Relaxed crystal structures

SrPbTi2O6 (Fm-3m), relaxed in r2SCAN:
{"group": "Fm-3m", "cell": {"a": 7.843}, "sites": [["Sr", "4a", 0, 0, 0], ["Pb", "4b", 0.5, 0.5, 0.5], ["Ti", "8c", 0.25, 0.25, 0.25], ["O", "24d", 0, 0.25, 0.25]]}

SrTi2SnO6 (Fm-3m), relaxed in r2SCAN:
{"group": "Fm-3m", "cell": {"a": 7.823}, "sites": [["Sr", "4a", 0, 0, 0], ["Sn", "4b", 0.5, 0.5, 0.5], ["Ti", "8c", 0.25, 0.25, 0.25], ["O", "24d", 0, 0.25, 0.25]]}

LiSrPbReO6 (R3), relaxed in r2SCAN:
{"group": "R3", "cell": {"a": 5.639, "c": 13.52}, "sites": [["Re", "3a", 0, 0, 0.004], ["Li", "3a", 0, 0, 0.5064], ["Sr", "3a", 0, 0, 0.2563], ["Pb", "3a", 0, 0, 0.7575], ["O", "9b", 0.2064, 0.31, 0.0835], ["O", "9b", 0.7947, 0.6918, 0.9236]]}

SrPbMgMoO6 (I-4), relaxed in r2SCAN:
{"group": "I-4", "cell": {"a": 5.575, "c": 7.996}, "sites": [["Mg", "2a", 0, 0, 0], ["Mo", "2b", 0, 0, 0.5], ["Sr", "2c", 0, 0.5, 0.25], ["Pb", "2d", 0, 0.5, 0.75], ["O", "4e", 0, 0, 0.2594], ["O", "8g", 0.2228, 0.2963, 0.0003]]}

SrCaPbMoO6 (Pc), relaxed in r2SCAN:
{"group": "Pn", "cell": {"a": 5.93, "b": 5.914, "c": 8.119, "beta": 91.04}, "sites": [["Mo", "2a", 0.5, 0.7352, 0], ["Ca", "2a", -0.0028, 0.2682, -0.0018], ["Sr", "2a", 0.9899, 0.803, 0.2539], ["Pb", "2a", 0.0125, 0.8042, 0.7493], ["O", "2a", 0.7008, 0.0232, 0.0387], ["O", "2a", 0.3108, 0.4966, 0.9631], ["O", "2a", 0.2413, 0.9671, 0.9525], ["O", "2a", 0.7528, 0.568, 0.0531], ["O", "2a", 0.4135, 0.7905, 0.2241], ["O", "2a", 0.5637, 0.7767, 0.7776]]}

SrPbZnWO6 (I-4), relaxed in PBEsol:
{"group": "I-4", "cell": {"a": 5.565, "c": 8.059}, "sites": [["Zn", "2a", 0, 0, 0], ["W", "2b", 0, 0, 0.5], ["Sr", "2c", 0, 0.5, 0.25], ["Pb", "2d", 0, 0.5, 0.75], ["O", "4e", 0, 0, 0.261], ["O", "8g", 0.215, 0.3056, 0.0013]]}

BaSrMgMoO6 (F-43m), relaxed in PBEsol:
{"group": "F-43m", "cell": {"a": 7.966}, "sites": [["Mo", "4a", 0, 0, 0], ["Mg", "4b", 0.5, 0.5, 0.5], ["Sr", "4c", 0.25, 0.25, 0.25], ["Ba", "4d", 0.75, 0.75, 0.75], ["O", "24f", 0.2405, 0, 0]]}

BaSrZnMoO6 (F-43m), relaxed in PBEsol:
{"group": "F-43m", "cell": {"a": 7.982}, "sites": [["Mo", "4a", 0, 0, 0], ["Zn", "4b", 0.5, 0.5, 0.5], ["Sr", "4c", 0.25, 0.25, 0.25], ["Ba", "4d", 0.75, 0.75, 0.75], ["O", "24f", 0.2397, 0, 0]]}

Sr3PbMg2Mo2O12 (P42/n), relaxed in PBEsol:
{"group": "P4_2/n", "origin": 2, "cell": {"a": 7.861, "c": 7.931}, "sites": [["Pb", "2a", 0.25, 0.25, 0.25], ["Sr", "2b", 0.25, 0.25, 0.75], ["Sr", "4e", 0.75, 0.25, 0.2582], ["Mo", "4c", 0, 0, 0], ["Mg", "4d", 0, 0, 0.5], ["O", "8g", 0.2409, 0.0362, 0.0136], ["O", "8g", 0.961, 0.2401, 0.0109], ["O", "8g", 0.9858, 0.9851, 0.2406]]}
